Relaxed structures from a DFT study of the aqueous equilibrium [ZnF3(H2O)2]⁻ ⇌ [ZnF3(OH)(H2O)]²⁻ + H⁺

They can include metastable forms and fragments. Learned potentials proposed many of the starting structures.

A dissolved species (3 F, 2 H, 1 O and 1 Zn atoms, charge -1, singlet), relaxed in B3LYP-D4 in a continuum of water:
7
pbc="F F F"
Zn 0.817 -0.077 0.156
F 1.142 0.782 1.827
F 0.902 -1.982 0.238
F 1.693 0.689 -1.355
O -1.197 0.414 -0.227
H -1.825 0.089 0.439
H -1.532 0.085 -1.078

A dissolved species (3 F, 4 H, 2 O and 1 Zn atoms, charge -1, singlet), relaxed in B3LYP-D4 in a continuum of water:
10
pbc="F F F"
Zn 0.138 0.025 0.016
F -1.737 -0.437 -0.069
F 1.259 -0.946 1.248
F 0.776 1.434 -1.134
O 0.679 -1.476 -1.595
O -0.229 1.577 1.627
H 0.394 -2.374 -1.363
H -0.816 2.283 1.311
H -0.692 1.198 2.392
H 0.227 -1.284 -2.433

A dissolved species (3 F, 2 H, 1 O and 1 Zn atoms, charge -1, singlet), relaxed in B3LYP-D4 in a continuum of water:
7
pbc="F F F"
Zn 0.291 -0.442 0.644
F 1.622 -1.542 -0.166
F 0.956 1.021 1.675
F -1.128 -1.386 1.499
O -0.627 0.433 -1.042
H -0.004 0.659 -1.754
H -1.11 1.256 -0.855

A dissolved species (3 F, 4 H, 2 O and 1 Zn atoms, charge -1, singlet), relaxed in B3LYP-D4 in a continuum of water:
10
pbc="F F F"
Zn -0.021 0.023 -0.052
F -1.155 0.524 -1.53
F 0.858 1.42 0.946
F 0.179 -1.858 0.326
O -1.731 0.092 1.433
O 1.818 -0.047 -1.378
H -2.443 -0.523 1.195
H 2.105 -0.965 -1.51
H -2.158 0.964 1.461
H 2.547 0.371 -0.891

A dissolved species with 12 outer waters (3 F, 26 H, 13 O and 1 Zn atoms, charge -1, singlet), relaxed in B3LYP-D4 in a continuum of water:
43
pbc="F F F"
Zn -0.677 -0.523 0.391
F 0.738 -1.598 -0.348
F 0.001 0.549 1.871
F -2.137 -1.61 1.049
O -1.438 0.707 -0.986
H -0.938 0.713 -1.854
H -1.486 1.654 -0.668
O 4.808 0.188 0.172
H 4.163 -0.532 0.398
H 4.624 0.411 -0.753
O 2.31 -0.02 3.18
H 1.427 0.168 2.793
H 2.863 0.733 2.868
O 3.027 -1.687 1.053
H 2.788 -1.182 1.867
H 2.201 -1.678 0.516
O -2.901 -3.394 -0.767
H -2.68 -2.722 -0.077
H -3.596 -2.982 -1.304
O 3.754 2.067 1.948
H 2.943 2.38 1.492
H 4.183 1.47 1.291
O -4.056 0.081 1.808
H -4.561 0.311 1.014
H -3.395 -0.587 1.504
O -2.207 2.055 2.477
H -2.922 1.41 2.263
H -1.387 1.52 2.408
O -1.49 3.182 0.055
H -1.843 2.894 0.934
H -0.525 3.239 0.208
O -0.425 -3.332 -2.036
H 0.059 -2.733 -1.42
H -1.324 -3.404 -1.637
O 1.277 2.601 0.642
H 1.502 2.264 -0.239
H 0.847 1.839 1.095
O -0.623 -1.83 -4.278
H -1.538 -1.896 -4.591
H -0.584 -2.412 -3.47
O -0.093 0.634 -3.27
H -0.3 -0.244 -3.689
H -0.391 1.299 -3.909

A dissolved species with 12 outer waters (3 F, 28 H, 14 O and 1 Zn atoms, charge -1, singlet), relaxed in B3LYP-D4 in a continuum of water:
46
pbc="F F F"
Zn 1.119 0.529 -0.214
F -0.827 0.424 0.273
F 2.408 -0.707 0.615
F 1.395 1.99 -1.509
O 0.905 -0.901 -1.775
O 1.466 1.869 1.408
H 0.658 -1.784 -1.387
H 1.031 2.721 1.183
H 1.081 1.554 2.265
H 0.166 -0.698 -2.406
O -1.234 -0.941 2.51
H -1.12 -0.408 1.687
H -2.001 -1.524 2.311
O 0.387 4.014 0.005
H 0.814 3.428 -0.66
H -0.553 3.742 -0.036
O 0.499 0.843 3.753
H -0.192 0.193 3.502
H 0.046 1.486 4.318
O -2.31 -1.432 -0.922
H -2.189 -1.232 -1.871
H -1.785 -0.724 -0.479
O -0.898 2.278 -2.864
H -1.479 2.491 -2.103
H -0.008 2.191 -2.444
O 0.944 -2.568 1.841
H 0.189 -2.034 2.181
H 1.545 -1.896 1.438
O -1.262 -0.347 -3.334
H -1.209 0.645 -3.249
H -1.226 -0.538 -4.283
O 3.391 -0.879 -3.02
H 3.541 -1.765 -3.379
H 2.506 -0.93 -2.593
O -0.077 -3.172 -0.654
H 0.243 -3.046 0.274
H -0.95 -2.724 -0.682
O 4.058 0.107 2.523
H 3.721 0.966 2.816
H 3.434 -0.168 1.808
O -3.304 -2.525 1.465
H -3.077 -2.265 0.546
H -3.086 -3.468 1.516
O -2.073 2.674 -0.338
H -2.981 2.721 -0.006
H -1.706 1.81 -0.029

A dissolved species with 12 outer waters (3 F, 30 H, 15 O and 1 Zn atoms, charge -1, singlet), relaxed in B3LYP-D4 in a continuum of water:
49
pbc="F F F"
Zn 0.015 -0.397 -0.749
F 0.892 1.355 -1.292
F 0.746 -0.287 1.181
F -1.768 0.56 -0.308
O -0.837 -2.291 -0.179
O 1.752 -1.561 -1.374
O -0.677 -0.694 -2.811
H -1.691 -2.122 0.292
H -1.069 -2.808 -0.985
H 2.394 -0.96 -1.809
H 2.196 -1.891 -0.558
H -1.456 -0.107 -2.966
H -0.005 -0.471 -3.508
O -0.616 0.554 3.29
H 0.083 0.954 3.857
H -0.127 0.182 2.514
O 0.706 3.403 0.368
H 0.769 2.685 -0.311
H -0.135 3.193 0.837
O -1.67 2.475 1.54
H -1.337 1.918 2.279
H -1.768 1.817 0.811
O -2.807 1.018 -2.67
H -3.676 0.595 -2.742
H -2.547 0.92 -1.718
O 2.916 0.609 -2.671
H 3.71 1.158 -2.609
H 2.207 1.048 -2.12
O 1.54 1.852 4.473
H 2.142 1.314 5.01
H 1.936 1.851 3.561
O 1.211 -0.109 -4.676
H 1.518 -0.919 -5.111
H 1.952 0.161 -4.08
O -3.132 -1.351 0.966
H -2.753 -0.535 0.563
H -3.049 -1.225 1.94
O -1.378 -3.337 -2.682
H -1.117 -2.41 -2.903
H -0.65 -3.888 -3.008
O 2.373 1.747 1.874
H 1.889 2.472 1.414
H 1.856 0.953 1.603
O 2.519 -2.232 1.189
H 1.875 -1.496 1.345
H 3.374 -1.888 1.488
O -2.803 -0.987 3.709
H -3.504 -0.423 4.069
H -2.002 -0.407 3.668

A dissolved species (3 F, 1 H, 1 O and 1 Zn atoms, charge -2, singlet), relaxed in B3LYP-D4 in a continuum of water:
6
pbc="F F F"
Zn 0.361 -0.018 0.012
F 1.562 -1.284 0.882
F 0.872 1.763 0.635
F 0.779 -0.045 -1.896
O -1.485 -0.501 0.421
H -2.089 0.086 -0.055

A dissolved species (3 F, 1 H, 1 O and 1 Zn atoms, charge -2, singlet), relaxed in B3LYP-D4 in a continuum of water:
6
pbc="F F F"
Zn 0.203 0.203 0.221
F 0.688 1.759 -0.859
F 1.803 -0.917 0.286
F -0.115 0.849 2.034
O -1.389 -0.723 -0.424
H -1.19 -1.171 -1.258

A dissolved species with 12 outer waters (3 F, 25 H, 13 O and 1 Zn atoms, charge -2, singlet), relaxed in B3LYP-D4 in a continuum of water:
42
pbc="F F F"
Zn 0.042 -0.379 0.028
F 1.499 -1.545 0.614
F 0.311 1.222 1.133
F 0.53 0.124 -1.808
O -1.743 -1.1 0.119
H -2.264 -0.73 -0.624
O -2.482 2.725 -1.1
H -2.358 2.622 -0.126
H -1.568 2.797 -1.469
O 0.013 2.702 -2.266
H 0.795 3.149 -1.867
H 0.193 1.741 -2.135
O -1.959 -3.704 0.309
H -1.91 -2.697 0.228
H -2.513 -3.868 1.086
O 2.286 3.843 -1.125
H 2.545 3.215 -0.399
H 3.035 3.844 -1.739
O 0.724 -4.079 0.869
H -0.243 -4.011 0.681
H 1.051 -3.152 0.778
O -3.153 -0.17 2.15
H -2.625 -0.56 1.385
H -4.082 -0.307 1.91
O 3.039 0.446 -2.56
H 2.087 0.331 -2.311
H 3.159 1.406 -2.622
O -2.05 2.333 1.614
H -1.133 1.988 1.485
H -2.558 1.522 1.85
O 2.785 2.132 0.933
H 3.25 1.312 0.641
H 1.853 1.827 1.064
O 3.808 -0.309 0.021
H 3 -0.819 0.266
H 3.657 -0.077 -0.924
O -3.191 0.228 -1.951
H -2.984 1.153 -1.652
H -4.152 0.147 -1.866
O 1.045 -4.887 3.46
H 0.933 -4.606 2.515
H 1.326 -5.812 3.408

A dissolved species with 12 outer waters (3 F, 27 H, 14 O and 1 Zn atoms, charge -2, singlet), relaxed in B3LYP-D4 in a continuum of water:
45
pbc="F F F"
Zn 0.224 0.799 0.188
F 1.647 -0.548 -0.072
F 0.951 2.581 -0.296
F 0.715 0.882 2.188
O -1.706 0.673 0.482
O -0.235 0.465 -2.068
H -2.132 0.456 -0.359
H -0.427 1.367 -2.411
H 0.613 0.18 -2.477
O -1.616 -1.933 -2.386
H -1.242 -1.034 -2.256
H -1.802 -2.271 -1.481
O -0.567 2.975 3.275
H -0.071 2.205 2.913
H -1.357 3.028 2.693
O 0.862 -3.21 -2.582
H 1.022 -3.33 -1.626
H -0.038 -2.804 -2.606
O 0.883 -3.02 0.427
H 1.145 -2.092 0.209
H -0.093 -3.051 0.314
O 0.398 -1.642 3.021
H 0.648 -2.195 2.255
H 0.579 -0.715 2.728
O 2.892 2.19 -2.14
H 2.72 1.296 -2.481
H 2.197 2.325 -1.454
O -2.702 2.905 1.451
H -3.541 2.675 1.875
H -2.36 2.041 1.057
O -2.274 -1.293 2.158
H -1.408 -1.456 2.594
H -2.087 -0.515 1.548
O -0.598 3.203 -2.352
H 0.002 3.13 -1.568
H -0.071 3.647 -3.033
O -1.912 -3.037 0.147
H -2.147 -2.451 0.919
H -2.407 -3.861 0.27
O 2.228 -0.723 -2.617
H 2.155 -0.681 -1.63
H 1.845 -1.607 -2.815
O 3.303 1.441 2.385
H 2.337 1.236 2.326
H 3.429 1.767 3.288
